Relaxed structures from a DFT study of a vacancy of O at the 180° domain wall on (21-30) in wurtzite ZnO

They can include metastable forms and reference structures, such as a clean host or a free molecule. Learned potentials proposed many of the starting structures, and made any amorphous part.

The defect with the wall at one place (O107Zn108), relaxed in r2SCAN+rVV10:
215
Lattice="10.3901 0 0 0 8.5351 0 -0.0003 3.0373 28.6637" pbc="T T T"
O 2.863 0.24 0.389
O 8.06 0.24 0.388
Zn 4.894 0.257 0.401
Zn 10.09 0.255 0.401
O 0.265 2.07 0.758
Zn 2.295 2.05 0.761
O 5.462 2.07 0.756
Zn 7.492 2.05 0.761
O 2.86 5.735 1.464
Zn 4.888 5.743 1.48
O 8.056 5.735 1.464
Zn 10.083 5.742 1.482
O 0.284 7.57 1.809
Zn 2.261 7.559 1.791
O 5.481 7.569 1.804
Zn 7.458 7.559 1.79
O 2.88 2.684 2.51
Zn 4.854 2.688 2.503
O 8.076 2.684 2.51
Zn 10.05 2.687 2.507
O 0.282 4.515 2.875
Zn 2.257 4.515 2.859
O 5.478 4.514 2.869
Zn 7.453 4.515 2.859
O 2.875 8.171 3.565
Zn 4.848 8.177 3.569
O 8.072 8.172 3.564
Zn 10.045 8.176 3.578
O 0.278 1.472 3.929
Zn 2.252 1.465 3.923
O 5.474 1.471 3.922
Zn 7.448 1.465 3.923
O 2.875 5.122 4.628
Zn 4.848 5.125 4.631
O 8.071 5.122 4.627
Zn 10.043 5.125 4.639
O 0.277 6.957 4.992
Zn 2.252 6.954 4.978
O 5.474 6.956 4.978
Zn 7.45 6.954 4.977
O 2.875 2.075 5.686
Zn 4.85 2.076 5.684
O 8.071 2.075 5.684
Zn 10.045 2.076 5.694
Zn 2.251 3.906 6.039
O 5.473 3.907 6.04
Zn 7.448 3.906 6.039
O 0.277 3.91 6.053
O 2.873 7.557 6.746
Zn 4.849 7.561 6.743
O 8.072 7.559 6.743
Zn 10.046 7.557 6.764
O 0.277 0.857 7.108
Zn 2.25 0.854 7.095
O 5.473 0.857 7.094
Zn 7.448 0.855 7.095
O 2.873 4.517 7.802
Zn 4.848 4.517 7.801
O 8.071 4.516 7.801
Zn 10.045 4.52 7.818
Zn 2.248 6.346 8.164
O 5.473 6.346 8.158
Zn 7.45 6.346 8.161
O 0.273 6.351 8.195
O 2.873 1.46 8.86
Zn 4.848 1.464 8.856
O 8.072 1.464 8.857
Zn 10.045 1.461 8.875
O 0.277 3.296 9.228
Zn 2.252 3.292 9.206
O 5.471 3.295 9.208
Zn 7.445 3.294 9.208
O 2.874 6.948 9.931
Zn 4.852 6.952 9.922
O 8.071 6.954 9.923
Zn 10.045 6.952 9.976
O 0.276 8.793 10.302
Zn 2.249 8.782 10.274
O 5.473 8.784 10.268
Zn 7.448 8.786 10.271
O 2.881 3.898 10.967
Zn 4.858 3.903 10.973
O 8.064 3.904 10.968
Zn 10.035 3.896 10.989
Zn 2.241 5.72 11.327
O 5.475 5.735 11.336
Zn 7.456 5.737 11.339
O 0.267 5.723 11.393
O 2.878 9.392 12.039
Zn 4.859 9.393 12.035
O 8.069 9.394 12.034
Zn 10.043 9.393 12.079
O 0.264 2.708 12.434
Zn 2.237 2.684 12.367
O 5.478 2.689 12.389
Zn 7.458 2.69 12.39
O 2.818 6.298 13.12
Zn 4.79 6.333 13.083
O 8.137 6.329 13.087
Zn 10.115 6.208 13.24
O 0.27 8.106 13.439
O 5.477 8.145 13.422
Zn 7.456 8.141 13.42
Zn 2.241 8.154 13.424
Zn 4.798 3.312 14.133
O 8.145 3.334 14.122
O 2.826 3.354 14.128
Zn 10.125 3.519 14.179
Zn 1.975 5.113 14.486
O 5.471 5.12 14.469
Zn 7.416 5.123 14.467
O 2.894 8.786 15.173
Zn 4.876 8.793 15.188
O 8.073 8.796 15.174
Zn 10.047 8.816 15.179
O 0.248 2.119 15.469
Zn 2.28 2.066 15.483
O 5.47 2.086 15.494
Zn 7.506 2.095 15.48
Zn 10.156 5.682 15.978
O 2.806 5.713 16.166
Zn 4.834 5.763 16.188
O 8.135 5.754 16.165
O 0.252 7.512 16.518
Zn 2.283 7.54 16.543
O 5.471 7.547 16.566
Zn 7.512 7.539 16.556
Zn 0.3 2.689 17.356
O 2.326 2.66 17.352
Zn 5.506 2.706 17.36
O 7.536 2.708 17.35
O 10.179 4.537 17.621
Zn 2.875 4.477 17.702
O 4.902 4.51 17.7
Zn 8.152 4.515 17.685
Zn 0.284 8.142 18.389
O 2.318 8.155 18.404
Zn 5.51 8.172 18.429
O 7.534 8.172 18.414
Zn 2.937 9.972 18.738
O 4.914 9.998 18.747
Zn 8.126 9.999 18.733
O 10.104 9.98 18.732
Zn 0.341 5.125 19.407
Zn 5.542 5.121 19.437
O 7.519 5.12 19.431
O 2.312 5.116 19.453
Zn 2.937 6.944 19.801
O 4.912 6.945 19.815
Zn 8.13 6.949 19.808
O 10.103 6.941 19.808
Zn 0.348 10.598 20.499
O 2.32 10.597 20.506
Zn 5.542 10.607 20.515
O 7.514 10.604 20.508
Zn 8.139 3.899 20.849
O 10.114 3.901 20.828
Zn 2.946 3.892 20.855
O 4.92 3.904 20.857
Zn 0.348 7.554 21.567
O 2.32 7.551 21.569
Zn 5.539 7.555 21.579
O 7.512 7.553 21.574
Zn 2.941 9.383 21.92
O 4.917 9.388 21.924
Zn 8.137 9.385 21.918
O 10.113 9.387 21.915
Zn 0.343 4.502 22.601
O 2.318 4.501 22.617
Zn 5.542 4.506 22.622
O 7.517 4.505 22.613
Zn 2.941 6.33 22.979
O 4.916 6.334 22.985
Zn 8.14 6.334 22.981
O 10.114 6.332 22.976
Zn 0.344 9.992 23.684
O 2.319 9.989 23.686
Zn 5.54 9.993 23.691
O 7.515 9.99 23.685
Zn 2.944 3.286 24.028
O 4.918 3.291 24.034
Zn 8.141 3.288 24.025
O 10.114 3.292 24.024
Zn 0.346 6.943 24.739
O 2.319 6.938 24.743
Zn 5.542 6.945 24.745
O 7.515 6.939 24.743
Zn 2.945 8.767 25.094
O 4.918 8.774 25.102
Zn 8.141 8.769 25.093
O 10.113 8.773 25.097
Zn 0.34 3.895 25.796
O 2.315 3.896 25.791
Zn 5.537 3.896 25.803
O 7.512 3.896 25.79
Zn 2.94 5.722 26.161
O 4.914 5.725 26.157
Zn 8.136 5.722 26.161
O 10.11 5.725 26.154
Zn 0.337 9.387 26.872
O 2.314 9.377 26.86
Zn 5.533 9.388 26.874
O 7.51 9.378 26.859
Zn 2.905 11.204 27.182
O 4.933 11.212 27.199
Zn 8.102 11.205 27.181
O 10.13 11.213 27.197
O 2.333 6.34 27.909
O 7.529 6.341 27.909
Zn 0.303 6.359 27.904
Zn 5.499 6.36 27.905
Zn 2.9 8.154 28.263
O 4.93 8.17 28.275
Zn 8.097 8.155 28.262
O 10.127 8.171 28.275

The defect with the wall at one place (O107Zn108), relaxed in r2SCAN+rVV10:
215
Lattice="10.3901 0 0 0 8.5351 0 -0.0003 3.0373 28.6637" pbc="T T T"
O 2.86 0.238 0.39
O 8.058 0.239 0.391
Zn 4.891 0.254 0.402
Zn 10.088 0.254 0.403
Zn 2.293 2.05 0.759
Zn 7.489 2.049 0.76
O 0.263 2.069 0.756
O 5.459 2.067 0.755
O 2.858 5.733 1.465
Zn 4.886 5.74 1.481
O 8.055 5.733 1.466
Zn 10.082 5.74 1.483
O 0.283 7.567 1.809
Zn 2.259 7.557 1.792
O 5.479 7.566 1.804
Zn 7.456 7.557 1.793
O 2.879 2.682 2.508
Zn 4.853 2.686 2.502
O 8.075 2.683 2.509
Zn 10.049 2.685 2.506
O 0.282 4.513 2.874
Zn 2.256 4.512 2.859
O 5.478 4.512 2.869
Zn 7.452 4.512 2.861
O 2.875 8.169 3.565
Zn 4.849 8.175 3.57
O 8.072 8.169 3.565
Zn 10.045 8.174 3.578
O 0.279 1.47 3.927
Zn 2.252 1.463 3.921
O 5.475 1.469 3.92
Zn 7.449 1.463 3.922
O 2.877 5.12 4.627
Zn 4.85 5.123 4.632
O 8.072 5.119 4.628
Zn 10.045 5.123 4.639
O 0.278 6.955 4.992
Zn 2.254 6.952 4.978
O 5.475 6.954 4.978
Zn 7.451 6.952 4.979
O 2.877 2.074 5.683
Zn 4.852 2.075 5.682
O 8.073 2.074 5.683
Zn 10.047 2.075 5.692
Zn 2.253 3.904 6.039
O 5.476 3.905 6.04
Zn 7.45 3.904 6.041
O 0.279 3.907 6.052
O 2.877 7.556 6.744
Zn 4.852 7.559 6.743
O 8.075 7.557 6.744
Zn 10.049 7.555 6.764
O 0.28 0.856 7.105
Zn 2.254 0.853 7.092
O 5.477 0.855 7.091
Zn 7.452 0.853 7.094
O 2.877 4.515 7.801
Zn 4.852 4.515 7.801
O 8.075 4.514 7.802
Zn 10.049 4.518 7.817
O 0.277 6.349 8.194
Zn 2.252 6.345 8.161
O 5.478 6.344 8.157
Zn 7.455 6.344 8.163
O 2.879 1.461 8.854
Zn 4.853 1.464 8.853
O 8.076 1.464 8.854
Zn 10.05 1.461 8.871
O 0.283 3.295 9.228
Zn 2.257 3.292 9.208
O 5.476 3.294 9.209
Zn 7.45 3.294 9.211
O 2.88 6.948 9.928
Zn 4.859 6.949 9.922
O 8.077 6.951 9.926
Zn 10.051 6.949 9.976
O 0.282 8.79 10.295
Zn 2.255 8.782 10.267
O 5.479 8.783 10.262
Zn 7.453 8.784 10.267
O 2.887 3.9 10.967
Zn 4.864 3.904 10.974
O 8.071 3.903 10.971
Zn 10.042 3.896 10.989
Zn 2.247 5.723 11.324
O 5.485 5.735 11.337
Zn 7.466 5.736 11.345
O 0.273 5.723 11.396
O 2.885 9.396 12.028
Zn 4.864 9.394 12.026
O 8.075 9.394 12.028
Zn 10.048 9.389 12.068
O 0.269 2.702 12.431
Zn 2.244 2.685 12.371
O 5.485 2.688 12.39
Zn 7.467 2.69 12.397
O 2.831 6.31 13.113
Zn 4.805 6.333 13.088
O 8.145 6.327 13.097
Zn 10.127 6.201 13.25
O 0.276 8.107 13.432
Zn 7.464 8.144 13.414
Zn 2.247 8.165 13.415
O 5.485 8.15 13.414
Zn 4.8 3.317 14.126
O 8.146 3.327 14.13
O 2.828 3.352 14.13
Zn 10.126 3.522 14.164
Zn 1.99 5.119 14.463
O 5.476 5.12 14.473
Zn 7.422 5.12 14.471
O 2.895 8.803 15.161
Zn 4.875 8.788 15.175
O 8.076 8.799 15.168
Zn 10.048 8.822 15.163
O 0.276 2.127 15.484
Zn 2.251 2.083 15.525
O 5.486 2.088 15.507
Zn 7.465 2.095 15.51
Zn 10.132 5.679 16.009
O 2.838 5.717 16.164
Zn 4.814 5.738 16.22
O 8.15 5.731 16.199
O 0.255 7.519 16.501
O 5.472 7.542 16.549
Zn 7.512 7.539 16.539
Zn 2.285 7.553 16.519
Zn 10.076 2.726 17.249
O 2.873 2.694 17.265
Zn 4.907 2.715 17.263
O 8.051 2.704 17.269
O 0.26 4.552 17.546
Zn 2.292 4.503 17.595
O 5.47 4.532 17.609
Zn 7.511 4.532 17.599
Zn 0.28 8.152 18.369
O 2.315 8.155 18.385
Zn 5.502 8.171 18.408
O 7.529 8.162 18.402
O 10.128 9.978 18.737
Zn 2.898 9.959 18.764
O 4.929 9.983 18.764
Zn 8.093 9.973 18.767
Zn 0.286 5.132 19.435
O 2.317 5.119 19.455
Zn 5.504 5.128 19.482
O 7.528 5.126 19.47
Zn 2.923 6.941 19.788
Zn 8.126 6.947 19.805
O 4.899 6.951 19.808
O 10.1 6.955 19.799
Zn 0.337 10.598 20.491
O 2.31 10.599 20.51
Zn 5.533 10.605 20.511
O 7.507 10.603 20.517
Zn 2.928 3.898 20.846
O 10.108 3.899 20.837
O 4.904 3.898 20.865
Zn 8.133 3.898 20.856
Zn 0.343 7.561 21.563
O 2.315 7.555 21.562
Zn 5.532 7.561 21.573
O 7.505 7.558 21.572
Zn 2.937 9.383 21.925
O 4.911 9.39 21.929
Zn 8.134 9.384 21.929
O 10.107 9.391 21.918
Zn 0.34 4.505 22.609
O 2.312 4.502 22.617
Zn 5.536 4.506 22.628
O 7.51 4.503 22.623
Zn 2.935 6.333 22.972
O 4.91 6.336 22.979
Zn 8.132 6.334 22.977
O 10.107 6.336 22.97
Zn 0.339 9.993 23.686
O 2.314 9.99 23.688
Zn 5.534 9.993 23.694
O 7.51 9.991 23.692
Zn 2.938 3.288 24.028
O 4.911 3.291 24.038
Zn 8.136 3.288 24.033
O 10.109 3.293 24.028
Zn 0.34 6.944 24.735
O 2.314 6.938 24.737
Zn 5.536 6.945 24.741
O 7.509 6.939 24.741
Zn 2.939 8.766 25.095
O 4.912 8.772 25.103
Zn 8.136 8.766 25.097
O 10.108 8.773 25.098
Zn 0.336 3.895 25.8
O 2.311 3.896 25.793
Zn 5.532 3.896 25.807
O 7.507 3.896 25.796
Zn 2.935 5.723 26.157
O 4.909 5.726 26.154
Zn 8.131 5.723 26.16
O 10.105 5.726 26.152
Zn 0.333 9.385 26.873
O 2.309 9.376 26.86
Zn 5.529 9.385 26.875
O 7.505 9.376 26.862
Zn 2.901 11.203 27.183
O 4.929 11.21 27.2
Zn 8.098 11.203 27.185
O 10.126 11.211 27.198
O 2.329 6.339 27.907
O 7.525 6.34 27.908
Zn 0.299 6.358 27.902
Zn 5.495 6.358 27.903
Zn 2.896 8.153 28.263
O 4.926 8.168 28.275
Zn 8.093 8.153 28.265
O 10.123 8.169 28.276
